Relaxed structures from a DFT study of Cl substituting for Rh at the coincidence interface of RhAl(110) with O-terminated α-quartz SiO2(0001)

They can include metastable forms and reference structures, such as a clean host or a free molecule. Learned potentials proposed many of the starting structures, and made any amorphous part.

A slab (Al61ClO72Rh60Si30, net moment 0.1 μB), relaxed in r2SCAN with the first 38 atoms held:
224
Lattice="0 8.4245 0 -14.8926 0 0 0 0 36.87" pbc="T T F"
Si -5.125 2.963 15.341
Si -7.641 7.001 15.289
Si -2.621 7.114 15.312
Si -10.2 2.523 15.372
Si -0.187 2.791 15.373
Si -12.622 6.789 15.406
O -1.437 8.027 15.895
O -3.936 3.695 16.121
O -11.61 2.44 16.175
O -14.025 6.661 16.205
O -8.972 6.839 16.205
O -6.437 7.47 16.239
O -1.427 2.673 16.416
O -6.325 2.757 16.416
O -9.073 2.814 16.507
O -14.063 3.468 16.507
O -3.625 6.866 16.564
O -11.574 7.216 16.624
Al -0.347 7.653 17.193
Al -12.498 3.417 17.413
Al -9.851 7.687 17.483
Al -3.614 3.521 17.828
Al -6.742 3.625 17.899
Al -0.682 3.595 17.859
Al -6.664 7.776 17.946
Al -9.608 3.59 18.023
Al -3.731 7.873 18.018
Rh -2.101 1.332 18.122
Al -12.581 7.77 18.12
Rh -14.122 1.272 18.214
Rh -8.294 1.284 18.189
Rh -11.154 1.368 18.217
Rh -5.258 1.433 18.183
Rh -11.219 5.459 18.215
Rh -14.065 5.607 18.196
Rh -8.239 5.644 18.19
Rh -5.18 5.597 18.221
Rh -2.212 5.625 18.195
O -2.751 1.034 6.499
O -8.437 1.501 6.646
O -6.134 5.41 6.63
O -11.153 5.582 6.606
O -4.103 1.057 6.683
O -13.622 1.513 6.815
O -1.946 4.702 6.778
O -10.153 6.41 7.567
O -5.232 6.354 7.578
O -12.613 2.353 7.749
O -7.536 2.225 7.771
Si -8.526 0.997 8.181
Si -3.43 1.279 8.245
Si -6.109 5.149 8.225
Si -11.075 5.219 8.18
Si -2.046 4.263 8.332
Si -13.467 1.124 8.382
O -2.78 2.786 8.406
O -10.401 3.881 8.716
O -7.962 8.016 8.658
O -12.764 8.184 8.82
O -2.748 8.321 8.807
O -5.372 3.908 8.884
O -9.787 1.352 9.119
O -0.625 3.973 9.095
O -2.642 5.585 9.11
O -4.756 1.386 9.221
O -7.346 5.526 9.183
O -12.264 5.624 9.19
O -14.658 1.446 9.415
Si -10.3 2.715 9.816
Si -7.878 6.906 9.822
Si -2.875 7.041 9.807
Si -12.75 6.986 9.907
Si -5.294 2.706 9.958
Si -0.334 2.789 10.14
O -11.738 2.402 10.496
O -9.327 6.581 10.476
O -14.213 6.782 10.521
O -4.344 6.965 10.496
O -6.758 2.419 10.595
O -1.681 2.394 10.929
O -9.271 3.176 10.969
O -1.808 7.322 11.014
O -6.887 7.451 10.975
O -4.261 3.161 11.122
O -11.749 7.338 11.13
O -14.118 3.273 11.21
Si -5.421 7.315 11.645
Si -12.656 2.884 11.743
Si -7.829 2.985 11.665
Si -10.259 7.104 11.69
Si -0.36 7.159 11.69
Si -2.863 2.931 11.886
O -9.689 0.086 12.223
O -7.354 4.411 12.238
O -5.077 0.289 12.391
O -12.023 4.199 12.415
O -14.748 0.049 12.514
O -2.445 4.347 12.542
O -12.724 1.697 12.84
O -0.383 5.97 12.783
O -5.463 6.132 12.752
O -7.978 1.952 12.901
O -10.267 6.045 12.926
O -3.006 1.811 13.031
Si -8.834 0.705 13.44
Si -6.4 4.995 13.406
Si -13.698 0.651 13.589
Si -4.081 0.746 13.585
Si -11.129 4.848 13.581
Si -1.36 4.96 13.559
O -5.506 3.806 14.016
O -0.426 3.776 14.144
O -3.324 7.839 14.069
O -7.843 8.046 14.074
O -10.203 3.737 14.288
O -12.768 7.931 14.273
O -9.878 1.15 14.603
O -7.311 5.573 14.606
O -12.121 5.423 14.739
O -14.468 1.421 14.796
O -4.812 1.446 14.835
O -2.077 5.683 14.8
Al -0.719 1.444 20.143
Al -6.704 1.461 20.132
Al -3.685 1.471 20.081
Rh -2.198 3.542 20.122
Rh -14.128 3.568 20.133
Al -6.68 5.682 20.123
Al -0.729 5.672 20.115
Al -12.64 1.463 20.166
Al -9.66 1.45 20.168
Rh -11.146 3.545 20.185
Rh -8.149 3.576 20.154
Rh -5.18 3.57 20.157
Al -12.634 5.649 20.189
Al -9.667 5.677 20.16
Al -3.689 5.668 20.151
Rh -14.137 7.744 20.19
Rh -11.119 7.767 20.181
Rh -8.16 7.779 20.18
Rh -5.183 7.798 20.161
Rh -2.221 7.801 20.172
Al -12.644 3.562 22.235
Al -9.668 3.57 22.223
Al -6.656 3.574 22.219
Al -3.689 3.568 22.217
Al -0.711 3.567 22.209
Al -12.636 7.775 22.215
Al -9.638 7.781 22.239
Al -6.68 7.789 22.218
Al -3.685 7.791 22.218
Al -0.73 7.775 22.23
Rh -14.126 1.463 22.255
Rh -11.146 1.46 22.282
Rh -8.165 1.483 22.265
Rh -5.176 1.468 22.256
Rh -2.21 1.48 22.267
Rh -14.132 5.665 22.268
Rh -11.144 5.678 22.275
Rh -8.156 5.674 22.264
Rh -5.181 5.692 22.261
Rh -2.206 5.668 22.254
Al -6.665 1.476 24.346
Rh -8.168 3.58 24.329
Rh -5.185 3.584 24.335
Al -9.647 5.682 24.346
Rh -14.121 7.772 24.317
Rh -11.139 7.785 24.345
Rh -8.159 7.799 24.338
Rh -5.183 7.795 24.348
Rh -2.21 7.779 24.349
Al -12.638 1.47 24.356
Al -9.663 1.476 24.362
Al -3.681 1.48 24.381
Al -0.723 1.469 24.351
Rh -14.125 3.577 24.354
Rh -11.148 3.581 24.355
Rh -2.201 3.586 24.356
Al -12.648 5.671 24.358
Al -6.673 5.689 24.351
Al -3.687 5.678 24.365
Al -0.716 5.673 24.37
Rh -14.12 1.453 26.371
Rh -11.153 1.483 26.427
Rh -8.17 1.476 26.404
Rh -5.196 1.505 26.426
Rh -2.183 1.483 26.441
Al -6.72 3.586 26.433
Rh -14.127 5.634 26.45
Rh -11.146 5.68 26.402
Rh -8.174 5.695 26.403
Rh -5.188 5.668 26.42
Al -12.618 7.791 26.44
Al -9.645 3.58 26.467
Al -3.701 3.573 26.485
Rh -2.181 5.663 26.453
Al -9.657 7.797 26.47
Al -6.676 7.796 26.471
Al -3.707 7.799 26.469
Al -0.708 7.811 26.471
Al -0.689 3.52 26.581
Al -12.686 3.559 26.554
Rh -11.106 3.589 28.446
Rh -14.093 7.702 28.446
Rh -8.147 3.59 28.465
Rh -5.288 3.592 28.503
Al -12.552 5.71 28.541
Rh -11.127 7.821 28.462
Rh -8.163 7.802 28.462
Rh -5.214 7.813 28.46
Rh -2.174 7.776 28.487
Al -3.639 1.401 28.562
Al -12.748 1.499 28.582
Al -9.634 1.481 28.616
Rh -2.404 3.631 28.599
Al -9.638 5.702 28.618
Al -0.689 5.713 28.616
Al -3.718 5.796 28.583
Al -6.702 1.473 28.654
Al -6.697 5.714 28.654
Rh -0.33 1.84 28.905
Cl -0.303 4.04 30.196
Al -0.668 8.397 30.25
Al -3.975 3.575 30.412

A slab (Al61ClO72Rh60Si30, net moment 0.1 μB), relaxed in r2SCAN with the first 38 atoms held:
224
Lattice="0 8.4245 0 -14.8926 0 0 0 0 36.87" pbc="T T F"
Si -5.125 2.963 15.341
Si -7.641 7.001 15.289
Si -2.621 7.114 15.312
Si -10.2 2.523 15.372
Si -0.187 2.791 15.373
Si -12.622 6.789 15.406
O -1.437 8.027 15.895
O -3.936 3.695 16.121
O -11.61 2.44 16.175
O -14.025 6.661 16.205
O -8.972 6.839 16.205
O -6.437 7.47 16.239
O -1.427 2.673 16.416
O -6.325 2.757 16.416
O -9.073 2.814 16.507
O -14.063 3.468 16.507
O -3.625 6.866 16.564
O -11.574 7.216 16.624
Al -0.347 7.653 17.193
Al -12.498 3.417 17.413
Al -9.851 7.687 17.483
Al -3.614 3.521 17.828
Al -6.742 3.625 17.899
Al -0.682 3.595 17.859
Al -6.664 7.776 17.946
Al -9.608 3.59 18.023
Al -3.731 7.873 18.018
Rh -2.101 1.332 18.122
Al -12.581 7.77 18.12
Rh -14.122 1.272 18.214
Rh -8.294 1.284 18.189
Rh -11.154 1.368 18.217
Rh -5.258 1.433 18.183
Rh -11.219 5.459 18.215
Rh -14.065 5.607 18.196
Rh -8.239 5.644 18.19
Rh -5.18 5.597 18.221
Rh -2.212 5.625 18.195
O -2.744 1.037 6.5
O -8.437 1.5 6.645
O -6.13 5.413 6.631
O -11.155 5.58 6.605
O -4.097 1.056 6.681
O -13.622 1.513 6.815
O -1.946 4.702 6.778
O -10.155 6.41 7.564
O -5.23 6.357 7.582
O -12.613 2.354 7.748
O -7.537 2.225 7.77
Si -8.526 0.998 8.18
Si -3.43 1.281 8.244
Si -11.076 5.22 8.179
Si -6.108 5.152 8.226
Si -2.046 4.266 8.332
Si -13.467 1.125 8.381
O -2.781 2.789 8.407
O -10.401 3.883 8.716
O -7.963 8.017 8.658
O -12.764 8.186 8.821
O -2.747 8.324 8.809
O -5.372 3.911 8.886
O -9.788 1.353 9.118
O -0.626 3.975 9.096
O -2.642 5.588 9.11
O -4.757 1.387 9.217
O -7.347 5.527 9.182
O -12.265 5.625 9.189
O -14.658 1.448 9.413
Si -10.301 2.716 9.815
Si -7.879 6.907 9.822
Si -2.875 7.043 9.807
Si -12.751 6.987 9.907
Si -5.294 2.706 9.957
Si -0.334 2.79 10.139
O -11.739 2.402 10.496
O -9.328 6.582 10.475
O -14.215 6.784 10.52
O -4.345 6.967 10.496
O -6.758 2.418 10.594
O -1.681 2.394 10.929
O -9.271 3.176 10.969
O -1.81 7.322 11.015
O -6.888 7.452 10.975
O -4.261 3.158 11.122
O -11.751 7.338 11.13
O -14.118 3.274 11.21
Si -5.422 7.316 11.645
Si -12.656 2.884 11.742
Si -7.829 2.985 11.664
Si -10.26 7.104 11.69
Si -0.362 7.159 11.69
Si -2.863 2.93 11.886
O -9.69 0.086 12.223
O -7.355 4.411 12.238
O -5.078 0.29 12.392
O -12.022 4.198 12.416
O -14.75 0.049 12.516
O -2.446 4.346 12.543
O -12.724 1.697 12.839
O -0.383 5.969 12.781
O -5.463 6.132 12.751
O -7.978 1.951 12.9
O -10.267 6.045 12.926
O -3.005 1.81 13.031
Si -8.834 0.704 13.44
Si -6.4 4.995 13.406
Si -13.699 0.651 13.589
Si -4.081 0.746 13.585
Si -11.129 4.847 13.581
Si -1.36 4.96 13.558
O -5.506 3.806 14.016
O -0.426 3.775 14.144
O -3.325 7.839 14.069
O -7.843 8.045 14.074
O -10.203 3.737 14.289
O -12.768 7.931 14.273
O -9.879 1.15 14.602
O -7.311 5.573 14.606
O -12.121 5.423 14.739
O -14.468 1.421 14.797
O -4.811 1.446 14.835
O -2.077 5.684 14.799
Al -0.717 1.444 20.143
Al -6.707 1.46 20.13
Al -3.683 1.472 20.079
Rh -2.196 3.541 20.122
Rh -14.127 3.568 20.137
Al -6.682 5.681 20.12
Al -3.688 5.667 20.149
Al -0.727 5.672 20.114
Al -9.663 1.449 20.169
Al -12.639 1.462 20.168
Rh -11.146 3.543 20.186
Rh -8.15 3.574 20.154
Rh -5.182 3.57 20.157
Al -12.633 5.648 20.19
Al -9.668 5.676 20.158
Rh -14.135 7.743 20.195
Rh -11.121 7.766 20.183
Rh -8.163 7.779 20.18
Rh -5.184 7.797 20.158
Rh -2.218 7.8 20.172
Rh -5.179 1.468 22.249
Al -12.643 3.559 22.237
Al -9.666 3.567 22.223
Al -6.661 3.573 22.218
Al -3.687 3.568 22.213
Al -0.709 3.565 22.21
Al -12.635 7.774 22.22
Al -9.641 7.781 22.241
Al -6.683 7.79 22.214
Al -3.686 7.792 22.211
Al -0.726 7.775 22.232
Rh -14.124 1.462 22.263
Rh -11.148 1.457 22.288
Rh -8.168 1.482 22.267
Rh -2.206 1.48 22.265
Rh -14.13 5.665 22.278
Rh -11.143 5.674 22.276
Rh -8.159 5.673 22.263
Rh -5.184 5.692 22.254
Rh -2.203 5.667 22.251
Al -6.669 1.478 24.341
Rh -8.17 3.58 24.337
Rh -5.188 3.585 24.328
Al -9.644 5.68 24.346
Al -6.677 5.688 24.343
Al -3.695 5.68 24.341
Rh -14.12 7.78 24.338
Rh -8.16 7.799 24.34
Rh -5.188 7.795 24.341
Rh -2.209 7.782 24.338
Al -12.636 1.466 24.377
Al -9.669 1.475 24.375
Al -3.688 1.481 24.358
Al -0.714 1.469 24.358
Rh -14.123 3.565 24.368
Rh -11.146 3.574 24.352
Rh -2.198 3.588 24.354
Al -12.64 5.67 24.359
Al -0.714 5.67 24.367
Rh -11.141 7.784 24.351
Rh -14.105 1.456 26.443
Rh -8.167 1.479 26.408
Rh -5.198 1.509 26.419
Rh -2.197 1.487 26.413
Al -6.709 3.587 26.442
Rh -14.114 5.627 26.441
Rh -11.128 5.672 26.395
Rh -8.163 5.694 26.409
Rh -5.196 5.666 26.41
Rh -2.211 5.676 26.419
Al -3.719 7.803 26.445
Rh -11.159 1.493 26.465
Al -12.645 3.561 26.537
Al -9.652 3.581 26.481
Al -3.715 3.582 26.463
Al -12.609 7.781 26.458
Al -9.654 7.798 26.464
Al -6.676 7.799 26.464
Al -0.713 7.807 26.469
Al -0.654 3.523 26.602
Rh -5.21 7.816 28.448
Al -3.638 1.416 28.546
Rh -8.144 3.582 28.464
Rh -5.245 3.59 28.53
Rh -11.137 3.689 28.503
Rh -2.304 3.66 28.516
Al -12.523 5.747 28.543
Rh -14.121 7.611 28.483
Rh -11.107 7.824 28.461
Rh -8.16 7.805 28.462
Rh -2.209 7.763 28.457
Al -9.636 1.484 28.602
Al -6.687 1.47 28.644
Al -0.778 5.648 28.56
Al -9.625 5.711 28.625
Al -6.691 5.718 28.646
Al -3.743 5.78 28.567
Al -12.803 1.345 28.661
Rh -0.672 1.592 28.769
Al -0.702 8.225 30.3
Cl -12.624 2.824 30.351
Al -3.762 3.596 30.372

A slab (Al61ClO72Rh60Si30, net moment 0.1 μB), relaxed in r2SCAN with the first 38 atoms held:
224
Lattice="0 8.4245 0 -14.8926 0 0 0 0 36.87" pbc="T T F"
Si -5.125 2.963 15.341
Si -7.641 7.001 15.289
Si -2.621 7.114 15.312
Si -10.2 2.523 15.372
Si -0.187 2.791 15.373
Si -12.622 6.789 15.406
O -1.437 8.027 15.895
O -3.936 3.695 16.121
O -11.61 2.44 16.175
O -14.025 6.661 16.205
O -8.972 6.839 16.205
O -6.437 7.47 16.239
O -1.427 2.673 16.416
O -6.325 2.757 16.416
O -9.073 2.814 16.507
O -14.063 3.468 16.507
O -3.625 6.866 16.564
O -11.574 7.216 16.624
Al -0.347 7.653 17.193
Al -12.498 3.417 17.413
Al -9.851 7.687 17.483
Al -3.614 3.521 17.828
Al -6.742 3.625 17.899
Al -0.682 3.595 17.859
Al -6.664 7.776 17.946
Al -9.608 3.59 18.023
Al -3.731 7.873 18.018
Rh -2.101 1.332 18.122
Al -12.581 7.77 18.12
Rh -14.122 1.272 18.214
Rh -8.294 1.284 18.189
Rh -11.154 1.368 18.217
Rh -5.258 1.433 18.183
Rh -11.219 5.459 18.215
Rh -14.065 5.607 18.196
Rh -8.239 5.644 18.19
Rh -5.18 5.597 18.221
Rh -2.212 5.625 18.195
O -2.748 1.034 6.499
O -8.44 1.499 6.644
O -6.135 5.41 6.628
O -11.154 5.582 6.606
O -4.101 1.056 6.681
O -13.624 1.513 6.816
O -1.944 4.702 6.778
O -10.154 6.41 7.567
O -5.233 6.355 7.576
O -12.614 2.353 7.749
O -7.538 2.224 7.768
Si -8.527 0.997 8.18
Si -3.429 1.279 8.244
Si -6.109 5.15 8.223
Si -11.075 5.219 8.18
Si -2.044 4.264 8.331
Si -13.467 1.123 8.382
O -2.779 2.786 8.406
O -10.401 3.881 8.715
O -7.963 8.015 8.657
O -12.765 8.184 8.82
O -2.747 8.321 8.808
O -5.371 3.909 8.882
O -9.788 1.351 9.118
O -0.624 3.973 9.095
O -2.641 5.585 9.11
O -4.755 1.388 9.219
O -7.346 5.526 9.182
O -12.265 5.623 9.19
O -14.658 1.445 9.415
Si -10.3 2.715 9.815
Si -7.878 6.906 9.821
Si -2.874 7.041 9.807
Si -12.751 6.986 9.907
Si -5.294 2.707 9.956
Si -0.333 2.789 10.14
O -11.738 2.402 10.496
O -9.327 6.581 10.476
O -14.213 6.782 10.521
O -4.343 6.965 10.496
O -6.757 2.419 10.593
O -1.681 2.394 10.929
O -9.271 3.175 10.968
O -1.808 7.322 11.014
O -6.887 7.451 10.973
O -4.26 3.162 11.121
O -11.749 7.338 11.129
O -14.118 3.273 11.21
Si -5.421 7.315 11.644
Si -12.655 2.884 11.743
Si -7.829 2.985 11.664
Si -10.259 7.103 11.69
Si -0.36 7.159 11.69
Si -2.863 2.932 11.886
O -9.689 0.086 12.223
O -7.354 4.411 12.237
O -5.077 0.289 12.391
O -12.022 4.199 12.415
O -14.748 0.049 12.514
O -2.446 4.348 12.542
O -12.723 1.697 12.84
O -0.383 5.97 12.783
O -5.463 6.132 12.751
O -7.978 1.951 12.9
O -10.267 6.045 12.926
O -3.006 1.811 13.03
Si -8.833 0.705 13.44
Si -6.4 4.995 13.406
Si -13.698 0.651 13.589
Si -4.081 0.746 13.584
Si -11.129 4.848 13.581
Si -1.36 4.96 13.558
O -5.506 3.807 14.017
O -0.426 3.775 14.144
O -3.324 7.84 14.069
O -7.843 8.046 14.074
O -10.203 3.737 14.289
O -12.767 7.931 14.273
O -9.878 1.15 14.602
O -7.311 5.573 14.606
O -12.121 5.423 14.739
O -14.468 1.421 14.796
O -4.812 1.446 14.835
O -2.077 5.683 14.8
Al -0.72 1.442 20.14
Al -6.705 1.458 20.133
Al -3.688 1.47 20.081
Rh -2.203 3.541 20.117
Rh -14.127 3.569 20.13
Al -6.682 5.682 20.125
Al -3.694 5.668 20.15
Al -0.731 5.674 20.111
Al -9.657 1.449 20.169
Al -12.637 1.462 20.163
Rh -11.139 3.546 20.184
Rh -8.147 3.574 20.158
Rh -5.186 3.57 20.164
Al -12.629 5.651 20.187
Al -9.662 5.677 20.16
Rh -14.137 7.743 20.187
Rh -11.115 7.767 20.182
Rh -8.159 7.778 20.187
Rh -5.187 7.797 20.163
Rh -2.225 7.8 20.173
Rh -14.123 1.458 22.248
Al -12.637 3.562 22.217
Al -9.658 3.568 22.224
Al -6.66 3.572 22.229
Al -3.698 3.566 22.21
Al -0.714 3.566 22.189
Rh -2.212 5.665 22.248
Al -12.631 7.777 22.211
Al -9.632 7.779 22.247
Al -6.682 7.786 22.233
Al -3.693 7.79 22.223
Al -0.734 7.777 22.225
Rh -11.143 1.461 22.283
Rh -8.161 1.481 22.274
Rh -5.183 1.458 22.266
Rh -2.215 1.481 22.261
Rh -14.13 5.672 22.262
Rh -11.135 5.677 22.276
Rh -8.155 5.669 22.275
Rh -5.188 5.698 22.271
Al -0.715 1.467 24.333
Rh -14.121 3.575 24.323
Rh -11.146 3.58 24.348
Rh -5.187 3.581 24.346
Rh -2.208 3.583 24.337
Al -12.633 5.681 24.341
Al -0.719 5.681 24.34
Rh -14.12 7.787 24.319
Rh -11.136 7.787 24.345
Rh -2.218 7.782 24.336
Al -12.644 1.469 24.364
Al -9.662 1.469 24.361
Al -6.663 1.469 24.364
Al -3.696 1.471 24.369
Rh -8.167 3.577 24.354
Al -9.638 5.685 24.369
Al -6.68 5.685 24.372
Al -3.706 5.68 24.357
Rh -8.156 7.792 24.356
Rh -5.189 7.787 24.394
Rh -14.136 1.453 26.418
Rh -11.152 1.473 26.428
Rh -8.173 1.46 26.405
Rh -2.181 1.462 26.404
Al -0.688 3.563 26.447
Rh -14.107 5.697 26.385
Rh -11.141 5.685 26.413
Rh -2.212 5.684 26.398
Al -12.613 7.795 26.432
Al -0.695 7.799 26.447
Rh -5.186 1.466 26.479
Al -12.646 3.574 26.465
Al -9.665 3.58 26.468
Al -6.71 3.573 26.463
Al -3.684 3.569 26.466
Rh -8.153 5.707 26.459
Rh -5.21 5.672 26.485
Al -9.656 7.793 26.49
Al -3.746 7.791 26.525
Al -6.657 7.79 26.558
Rh -14.127 3.669 28.446
Rh -2.17 7.708 28.435
Al -3.484 1.447 28.522
Rh -5.162 3.539 28.549
Rh -11.166 3.56 28.467
Rh -8.223 3.59 28.468
Rh -2.179 3.681 28.502
Al -3.667 5.741 28.493
Rh -14.078 7.706 28.456
Rh -11.175 7.79 28.461
Rh -8.163 7.91 28.513
Al -12.773 1.497 28.639
Al -9.702 1.482 28.633
Al -6.761 1.57 28.553
Al -12.613 5.66 28.636
Al -9.702 5.685 28.61
Al -0.669 5.682 28.61
Al -6.717 5.559 28.664
Rh -0.68 1.505 28.867
Al -0.686 8.123 30.335
Al -3.637 3.588 30.358
Cl -6.684 7.026 30.367

A slab (Al61ClO72Rh60Si30, net moment 0.1 μB), relaxed in r2SCAN with the first 38 atoms held:
224
Lattice="0 8.4245 0 -14.8926 0 0 0 0 36.87" pbc="T T F"
Si -5.125 2.963 15.341
Si -7.641 7.001 15.289
Si -2.621 7.114 15.312
Si -10.2 2.523 15.372
Si -0.187 2.791 15.373
Si -12.622 6.789 15.406
O -1.437 8.027 15.895
O -3.936 3.695 16.121
O -11.61 2.44 16.175
O -14.025 6.661 16.205
O -8.972 6.839 16.205
O -6.437 7.47 16.239
O -1.427 2.673 16.416
O -6.325 2.757 16.416
O -9.073 2.814 16.507
O -14.063 3.468 16.507
O -3.625 6.866 16.564
O -11.574 7.216 16.624
Al -0.347 7.653 17.193
Al -12.498 3.417 17.413
Al -9.851 7.687 17.483
Al -3.614 3.521 17.828
Al -6.742 3.625 17.899
Al -0.682 3.595 17.859
Al -6.664 7.776 17.946
Al -9.608 3.59 18.023
Al -3.731 7.873 18.018
Rh -2.101 1.332 18.122
Al -12.581 7.77 18.12
Rh -14.122 1.272 18.214
Rh -8.294 1.284 18.189
Rh -11.154 1.368 18.217
Rh -5.258 1.433 18.183
Rh -11.219 5.459 18.215
Rh -14.065 5.607 18.196
Rh -8.239 5.644 18.19
Rh -5.18 5.597 18.221
Rh -2.212 5.625 18.195
O -2.75 1.036 6.498
O -8.437 1.501 6.646
O -6.137 5.407 6.627
O -11.153 5.583 6.607
O -4.103 1.057 6.682
O -13.623 1.514 6.816
O -1.945 4.702 6.778
O -10.153 6.411 7.568
O -5.234 6.353 7.573
O -7.537 2.226 7.772
O -12.613 2.354 7.75
Si -8.526 0.998 8.181
Si -3.43 1.279 8.244
Si -6.11 5.149 8.223
Si -11.075 5.22 8.18
Si -2.046 4.264 8.331
Si -13.467 1.124 8.383
O -2.78 2.787 8.406
O -10.4 3.882 8.716
O -7.962 8.017 8.658
O -12.765 8.185 8.82
O -2.748 8.322 8.807
O -5.372 3.91 8.884
O -9.789 1.352 9.118
O -0.625 3.973 9.095
O -2.642 5.586 9.11
O -4.756 1.388 9.22
O -7.347 5.527 9.182
O -12.265 5.624 9.189
O -14.658 1.446 9.415
Si -10.301 2.715 9.815
Si -7.879 6.906 9.822
Si -2.875 7.042 9.807
Si -12.751 6.986 9.907
Si -5.294 2.707 9.957
Si -0.334 2.789 10.14
O -11.739 2.402 10.496
O -9.327 6.582 10.475
O -14.214 6.783 10.521
O -4.344 6.966 10.496
O -6.758 2.419 10.594
O -1.681 2.394 10.93
O -9.271 3.175 10.969
O -1.808 7.322 11.014
O -6.887 7.451 10.974
O -4.261 3.161 11.122
O -11.75 7.338 11.13
O -14.118 3.274 11.21
Si -5.421 7.315 11.645
Si -12.656 2.884 11.743
Si -7.829 2.985 11.664
Si -10.259 7.104 11.69
Si -0.361 7.159 11.69
Si -2.863 2.931 11.886
O -9.689 0.086 12.223
O -7.355 4.411 12.238
O -5.078 0.289 12.392
O -12.022 4.199 12.415
O -14.749 0.049 12.515
O -2.446 4.347 12.542
O -12.724 1.697 12.839
O -0.383 5.97 12.782
O -5.463 6.131 12.752
O -7.978 1.952 12.901
O -10.267 6.045 12.926
O -3.006 1.811 13.031
Si -8.834 0.704 13.44
Si -6.4 4.995 13.406
Si -13.698 0.651 13.589
Si -4.081 0.746 13.585
Si -11.129 4.848 13.581
Si -1.36 4.96 13.558
O -5.506 3.806 14.016
O -0.426 3.776 14.144
O -3.325 7.839 14.069
O -7.843 8.046 14.074
O -10.203 3.737 14.289
O -12.768 7.931 14.273
O -9.878 1.15 14.602
O -7.311 5.573 14.606
O -12.121 5.423 14.739
O -14.468 1.421 14.796
O -4.811 1.446 14.835
O -2.077 5.683 14.8
Al -0.718 1.442 20.139
Al -6.707 1.458 20.132
Al -3.688 1.471 20.079
Rh -2.201 3.542 20.116
Rh -14.126 3.568 20.13
Al -6.683 5.683 20.125
Al -3.694 5.668 20.149
Al -0.729 5.674 20.111
Al -9.659 1.448 20.169
Al -12.635 1.462 20.165
Rh -11.139 3.545 20.186
Rh -8.149 3.576 20.16
Rh -5.186 3.569 20.159
Al -12.628 5.651 20.189
Al -9.664 5.677 20.161
Rh -14.134 7.743 20.189
Rh -11.115 7.766 20.185
Rh -8.162 7.778 20.184
Rh -5.189 7.796 20.164
Rh -2.223 7.8 20.17
Rh -14.121 1.458 22.25
Al -12.636 3.562 22.22
Al -9.66 3.568 22.226
Al -6.661 3.573 22.226
Al -3.698 3.568 22.208
Al -0.712 3.567 22.189
Rh -2.211 5.668 22.246
Al -12.626 7.776 22.219
Al -6.688 7.787 22.232
Al -3.694 7.791 22.214
Al -0.73 7.778 22.222
Rh -11.141 1.461 22.287
Rh -8.165 1.474 22.274
Rh -5.185 1.467 22.257
Rh -2.212 1.482 22.257
Rh -14.129 5.672 22.264
Rh -11.135 5.675 22.28
Rh -8.158 5.679 22.276
Rh -5.191 5.69 22.266
Al -9.634 7.779 22.255
Al -0.716 1.47 24.337
Rh -14.121 3.575 24.325
Rh -8.169 3.576 24.341
Rh -2.205 3.588 24.331
Al -12.634 5.682 24.343
Al -0.718 5.682 24.343
Rh -14.122 7.788 24.322
Rh -2.216 7.786 24.331
Al -12.641 1.466 24.363
Al -9.656 1.465 24.372
Al -6.67 1.471 24.357
Al -3.688 1.477 24.355
Rh -11.144 3.578 24.355
Rh -5.189 3.584 24.35
Al -9.637 5.683 24.374
Al -6.686 5.687 24.369
Al -3.708 5.684 24.352
Rh -11.133 7.784 24.357
Rh -8.162 7.792 24.384
Rh -5.192 7.792 24.357
Rh -8.164 1.442 26.442
Rh -14.129 1.452 26.415
Rh -11.141 1.463 26.425
Rh -5.182 1.5 26.421
Rh -2.18 1.481 26.411
Rh -14.105 5.698 26.389
Rh -11.137 5.686 26.417
Rh -2.215 5.682 26.4
Al -12.622 7.794 26.441
Al -0.711 7.804 26.446
Al -12.647 3.571 26.465
Al -9.662 3.573 26.471
Al -6.709 3.578 26.459
Al -3.686 3.58 26.463
Al -0.688 3.566 26.451
Rh -8.16 5.708 26.48
Rh -5.218 5.678 26.455
Al -6.699 7.793 26.547
Al -3.716 7.806 26.456
Al -9.619 7.783 26.585
Rh -14.132 3.671 28.448
Rh -2.174 7.701 28.45
Rh -11.192 3.549 28.471
Rh -8.196 3.548 28.474
Rh -5.154 3.589 28.536
Rh -2.2 3.676 28.503
Al -3.708 5.766 28.524
Rh -14.127 7.7 28.457
Rh -11.2 7.801 28.463
Rh -5.199 7.932 28.486
Al -3.535 1.422 28.554
Al -9.723 1.493 28.574
Al -6.643 1.563 28.552
Al -9.743 5.624 28.57
Al -12.631 5.669 28.646
Al -0.692 5.673 28.611
Al -12.803 1.482 28.65
Al -6.703 5.575 28.664
Rh -0.68 1.51 28.863
Al -0.713 8.138 30.348
Al -3.645 3.619 30.36
Cl -6.656 7.04 30.369
